Relaxed structures: I4/mcm SrS2(100) on Fd-3m Si(100)

3 cells of SrS2(100) on 10 of Si(100), with [001] along [011]; the film is strained by +4.9% and +0.6% in the plane and −3.1% along its normal. The learned potential PET-MAD placed the film on the substrate, for up to three pairs of terminations. DFT then relaxed up to 6 Å on each side of the interface, with the rest of the substrate held and the rest of the film rigid, and the same atoms of each slab alone.

The interface (20 H, 72 S, 170 Si and 36 Sr atoms), relaxed in r2SCAN+rVV10:
298
Lattice="7.6806 0 0 0 19.2015 0 0 0 56" pbc="T T F"
H 1.923 1.659 7.346
H 5.763 1.659 7.346
H 1.923 5.5 7.346
H 5.763 5.5 7.346
H 1.923 9.34 7.346
H 5.763 9.34 7.346
H 1.923 13.18 7.346
H 5.763 13.18 7.346
H 1.923 17.021 7.346
H 5.763 17.021 7.346
H 1.915 3.691 8.496
H 5.755 3.691 8.496
H 1.915 7.531 8.496
H 5.755 7.531 8.496
H 1.915 11.371 8.496
H 5.755 11.371 8.496
H 1.915 15.211 8.496
H 5.755 15.211 8.496
H 1.915 19.052 8.496
H 5.755 19.052 8.496
Si 1.92 2.223 8.72
Si 5.76 2.223 8.72
Si 1.92 6.063 8.72
Si 5.76 6.063 8.72
Si 1.92 9.904 8.72
Si 5.76 9.904 8.72
Si 1.92 13.744 8.72
Si 5.76 13.744 8.72
Si 1.92 17.584 8.72
Si 5.76 17.584 8.72
Si 3.839 1.895 10.011
Si 7.679 1.895 10.011
Si 3.839 5.736 10.011
Si 7.679 5.736 10.011
Si 3.839 9.576 10.011
Si 7.679 9.576 10.011
Si 3.839 13.416 10.011
Si 7.679 13.416 10.011
Si 3.839 17.257 10.011
Si 7.679 17.257 10.011
Si 0 3.818 11.367
Si 3.841 3.818 11.367
Si 0 7.658 11.367
Si 3.841 7.658 11.367
Si 0 11.498 11.367
Si 3.841 11.498 11.367
Si 0 15.339 11.367
Si 3.841 15.339 11.367
Si 0 19.179 11.367
Si 3.841 19.179 11.367
Si 1.92 0.002 12.724
Si 5.76 0.002 12.724
Si 1.92 3.842 12.724
Si 5.76 3.842 12.724
Si 1.92 7.683 12.724
Si 5.76 7.683 12.724
Si 1.92 11.523 12.724
Si 5.76 11.523 12.724
Si 1.92 15.363 12.724
Si 5.76 15.363 12.724
Si 1.92 1.92 14.078
Si 5.76 1.92 14.078
Si 1.92 5.76 14.078
Si 5.76 5.76 14.078
Si 1.92 9.601 14.078
Si 5.76 9.601 14.078
Si 1.92 13.441 14.078
Si 5.76 13.441 14.078
Si 1.92 17.281 14.078
Si 5.76 17.281 14.078
Si 0 1.92 15.436
Si 3.84 1.92 15.436
Si 0 5.76 15.436
Si 3.84 5.76 15.436
Si 0 9.601 15.436
Si 3.84 9.601 15.436
Si 0 13.441 15.436
Si 3.84 13.441 15.436
Si 0 17.281 15.436
Si 3.84 17.281 15.436
Si 0 0 16.794
Si 3.84 0 16.794
Si 0 3.84 16.794
Si 3.84 3.84 16.794
Si 0 7.681 16.794
Si 3.84 7.681 16.794
Si 0 11.521 16.794
Si 3.84 11.521 16.794
Si 0 15.361 16.794
Si 3.84 15.361 16.794
Si 1.92 0 18.151
Si 5.76 0 18.151
Si 1.92 3.84 18.151
Si 5.76 3.84 18.151
Si 1.92 7.681 18.151
Si 5.76 7.681 18.151
Si 1.92 11.521 18.151
Si 5.76 11.521 18.151
Si 1.92 15.361 18.151
Si 5.76 15.361 18.151
Si 1.92 1.92 19.509
Si 5.76 1.92 19.509
Si 1.92 5.76 19.509
Si 5.76 5.76 19.509
Si 1.92 9.601 19.509
Si 5.76 9.601 19.509
Si 1.92 13.441 19.509
Si 5.76 13.441 19.509
Si 1.92 17.281 19.509
Si 5.76 17.281 19.509
Si 0 1.92 20.867
Si 3.84 1.92 20.867
Si 0 5.76 20.867
Si 3.84 5.76 20.867
Si 0 9.601 20.867
Si 3.84 9.601 20.867
Si 0 13.441 20.867
Si 3.84 13.441 20.867
Si 0 17.281 20.867
Si 3.84 17.281 20.867
Si 0 0 22.225
Si 3.84 0 22.225
Si 0 3.84 22.225
Si 3.84 3.84 22.225
Si 0 7.681 22.225
Si 3.84 7.681 22.225
Si 0 11.521 22.225
Si 3.84 11.521 22.225
Si 0 15.361 22.225
Si 3.84 15.361 22.225
Si 1.92 0 23.582
Si 5.76 0 23.582
Si 1.92 3.84 23.582
Si 5.76 3.84 23.582
Si 1.92 7.681 23.582
Si 5.76 7.681 23.582
Si 1.92 11.521 23.582
Si 5.76 11.521 23.582
Si 1.92 15.361 23.582
Si 5.76 15.361 23.582
Si 1.92 1.92 24.94
Si 5.76 1.92 24.94
Si 1.92 5.76 24.94
Si 5.76 5.76 24.94
Si 1.92 9.601 24.94
Si 5.76 9.601 24.94
Si 1.92 13.441 24.94
Si 5.76 13.441 24.94
Si 1.92 17.281 24.94
Si 5.76 17.281 24.94
Si 3.842 1.911 26.236
Si 3.839 5.763 26.235
Si 0.002 9.537 26.308
Si 3.838 9.657 26.287
Si 3.855 13.406 26.264
Si 3.831 17.229 26.322
Si 0.006 17.357 26.305
Si 7.672 1.935 26.367
Si 7.673 5.761 26.359
Si 7.675 13.444 26.358
Si 3.851 3.833 27.535
Si 3.802 7.698 27.523
Si 3.808 0.016 27.592
Si 0.027 15.461 27.643
Si 0.024 11.426 27.675
Si 3.87 11.56 27.709
Si 3.871 15.252 27.654
Si 7.651 0.03 27.784
Si 7.663 3.852 27.766
Si 7.646 7.67 27.773
Si 2.021 3.949 28.974
Si 5.644 3.915 29.043
Si 1.998 7.622 29.01
Si 5.596 7.581 28.999
Si 1.946 15.276 28.999
Si 5.795 15.438 29.002
Si 1.97 0.025 29.075
Si 5.813 11.47 29.086
Si 1.932 11.566 29.085
Si 5.64 19.164 29.081
Si 2.574 2.039 30.226
Si 4.986 1.968 30.197
Si 2.595 9.566 30.206
Si 6.424 13.477 30.182
Si 2.606 17.227 30.178
Si 5.03 9.496 30.26
Si 2.497 5.782 30.386
Si 5.068 5.751 30.412
Si 1.226 13.457 30.358
Si 5.067 17.254 30.363
S 5.445 13.734 32.002
S 1.649 16.945 32.005
S 1.783 2.889 32.126
S 5.65 8.579 32.177
S 1.648 9.822 32.193
S 5.683 1.631 32.266
Sr 7.546 5.769 32.647
Sr 3.684 5.685 33.217
Sr 3.455 12.19 33.217
Sr 7.334 18.436 33.241
Sr 7.485 12.226 33.27
Sr 3.693 18.445 33.278
S 5.605 3.263 33.617
S 1.739 8.216 33.588
S 1.731 1.559 33.763
S 5.529 9.915 33.801
S 1.649 14.319 33.889
S 5.5 16.327 33.929
S 1.603 4.893 35.165
S 5.683 6.574 35.169
S 5.534 0.267 35.443
S 1.686 11.194 35.432
S 5.48 12.923 35.373
S 1.667 17.741 35.374
Sr 3.582 15.323 35.946
Sr 7.428 15.329 35.944
Sr 3.606 2.516 36.039
Sr 7.457 2.526 36.022
Sr 3.628 8.948 36.038
Sr 7.466 8.939 36.026
S 5.56 5.006 36.601
S 1.69 6.463 36.598
S 1.674 0.138 36.761
S 5.523 11.329 36.765
S 1.672 12.785 36.812
S 5.535 17.88 36.825
S 5.542 1.758 38.263
S 1.673 3.307 38.269
S 5.542 8.158 38.263
S 1.673 9.708 38.269
S 5.542 14.559 38.263
S 1.673 16.108 38.269
Sr 3.607 5.733 38.969
Sr 7.447 5.734 38.995
Sr 3.607 12.134 38.969
Sr 7.447 12.135 38.995
Sr 3.607 18.534 38.969
Sr 7.447 18.535 38.995
S 1.709 1.753 39.699
S 5.512 3.309 39.699
S 1.709 8.153 39.699
S 5.512 9.709 39.699
S 1.709 14.554 39.699
S 5.512 16.11 39.699
S 5.513 0.107 41.226
S 1.702 4.958 41.221
S 5.513 6.508 41.226
S 1.702 11.359 41.221
S 5.513 12.908 41.226
S 1.702 17.759 41.221
Sr 7.447 2.533 41.927
Sr 7.447 8.934 41.927
Sr 7.447 15.334 41.927
Sr 3.607 2.534 41.952
Sr 3.607 8.935 41.952
Sr 3.607 15.335 41.952
S 1.672 0.109 42.657
S 5.55 4.953 42.657
S 1.672 6.509 42.657
S 5.55 11.353 42.657
S 1.672 12.91 42.657
S 5.55 17.754 42.657
S 5.535 1.716 44.128
S 1.684 3.35 44.134
S 5.535 8.117 44.128
S 1.684 9.75 44.134
S 5.535 14.517 44.128
S 1.684 16.151 44.134
Sr 3.609 5.734 44.929
Sr 7.446 5.733 44.944
Sr 3.609 12.134 44.929
Sr 7.446 12.133 44.944
Sr 3.609 18.535 44.929
Sr 7.446 18.534 44.944
S 1.688 1.824 45.607
S 5.529 3.236 45.608
S 1.688 8.225 45.607
S 5.529 9.637 45.608
S 1.688 14.625 45.607
S 5.529 16.037 45.608
S 5.525 0.037 47.255
S 1.691 5.032 47.252
S 5.525 6.438 47.255
S 1.691 11.432 47.252
S 5.525 12.838 47.255
S 1.691 17.833 47.252
Sr 3.606 2.527 47.75
Sr 7.45 2.537 47.751
Sr 3.606 8.928 47.75
Sr 7.45 8.938 47.751
Sr 3.606 15.329 47.75
Sr 7.45 15.338 47.751
S 1.688 0.282 48.582
S 5.527 4.779 48.576
S 1.688 6.683 48.582
S 5.527 11.18 48.576
S 1.688 13.083 48.582
S 5.527 17.58 48.576

The strained slab of I4/mcm SrS2(100) alone (72 S and 36 Sr atoms), relaxed in r2SCAN+rVV10:
108
Lattice="7.6806 0 0 0 19.2015 0 0 0 30.24" pbc="T T F"
S 5.496 1.574 7.019
S 1.656 3.491 7.017
S 5.495 7.974 7.019
S 1.656 9.891 7.016
S 5.496 14.375 7.019
S 1.656 16.292 7.017
Sr 3.576 5.732 7.845
Sr 7.416 5.733 7.844
Sr 3.576 12.132 7.845
Sr 7.417 12.134 7.844
Sr 3.576 18.533 7.845
Sr 7.417 18.534 7.844
S 1.659 1.819 8.33
S 5.494 3.248 8.329
S 1.658 8.219 8.33
S 5.494 9.648 8.329
S 1.659 14.62 8.33
S 5.494 16.048 8.329
S 5.497 0.029 9.973
S 1.655 5.035 9.972
S 5.497 6.429 9.973
S 1.656 11.435 9.973
S 5.497 12.83 9.973
S 1.655 17.836 9.973
Sr 3.576 2.533 10.647
Sr 7.416 2.533 10.635
Sr 3.575 8.934 10.647
Sr 7.416 8.933 10.636
Sr 3.576 15.334 10.646
Sr 7.416 15.334 10.635
S 1.651 0.147 11.452
S 5.503 4.917 11.453
S 1.65 6.548 11.452
S 5.503 11.317 11.453
S 1.651 12.948 11.452
S 5.503 17.718 11.453
S 5.511 1.757 12.922
S 1.642 3.307 12.928
S 5.511 8.158 12.922
S 1.642 9.707 12.928
S 5.511 14.558 12.922
S 1.642 16.108 12.928
Sr 3.576 5.733 13.629
Sr 3.576 12.133 13.629
Sr 3.576 18.534 13.629
Sr 7.416 5.734 13.654
Sr 7.416 12.134 13.654
Sr 7.416 18.535 13.654
S 1.679 1.752 14.359
S 5.481 3.308 14.358
S 1.679 8.152 14.359
S 5.481 9.709 14.358
S 1.679 14.553 14.359
S 5.481 16.109 14.358
S 5.482 0.106 15.886
S 1.671 4.957 15.88
S 5.482 6.507 15.886
S 1.671 11.358 15.88
S 5.482 12.907 15.886
S 1.671 17.758 15.88
Sr 3.576 2.534 16.612
Sr 7.417 2.532 16.586
Sr 3.576 8.934 16.612
Sr 7.417 8.933 16.586
Sr 3.576 15.335 16.612
Sr 7.417 15.333 16.586
S 1.641 0.108 17.316
S 5.519 4.952 17.316
S 1.641 6.508 17.316
S 5.519 11.353 17.316
S 1.641 12.909 17.316
S 5.519 17.753 17.316
S 5.504 1.716 18.787
S 1.653 3.349 18.793
S 5.504 8.116 18.787
S 1.653 9.749 18.793
S 5.504 14.517 18.787
S 1.653 16.15 18.793
Sr 3.578 5.733 19.588
Sr 7.416 5.732 19.603
Sr 3.578 12.133 19.588
Sr 7.416 12.133 19.603
Sr 3.578 18.534 19.588
Sr 7.416 18.533 19.603
S 1.657 1.823 20.267
S 5.498 3.235 20.267
S 1.657 8.224 20.267
S 5.498 9.636 20.267
S 1.657 14.624 20.267
S 5.498 16.036 20.267
S 5.495 0.037 21.914
S 1.661 5.031 21.911
S 5.495 6.437 21.914
S 1.661 11.431 21.911
S 5.495 12.838 21.914
S 1.661 17.832 21.911
Sr 3.575 2.527 22.41
Sr 7.42 2.536 22.41
Sr 3.575 8.927 22.41
Sr 7.42 8.937 22.41
Sr 3.575 15.328 22.41
Sr 7.42 15.337 22.41
S 1.657 0.281 23.241
S 5.496 4.779 23.235
S 1.657 6.682 23.241
S 5.496 11.179 23.235
S 1.657 13.082 23.241
S 5.496 17.579 23.235
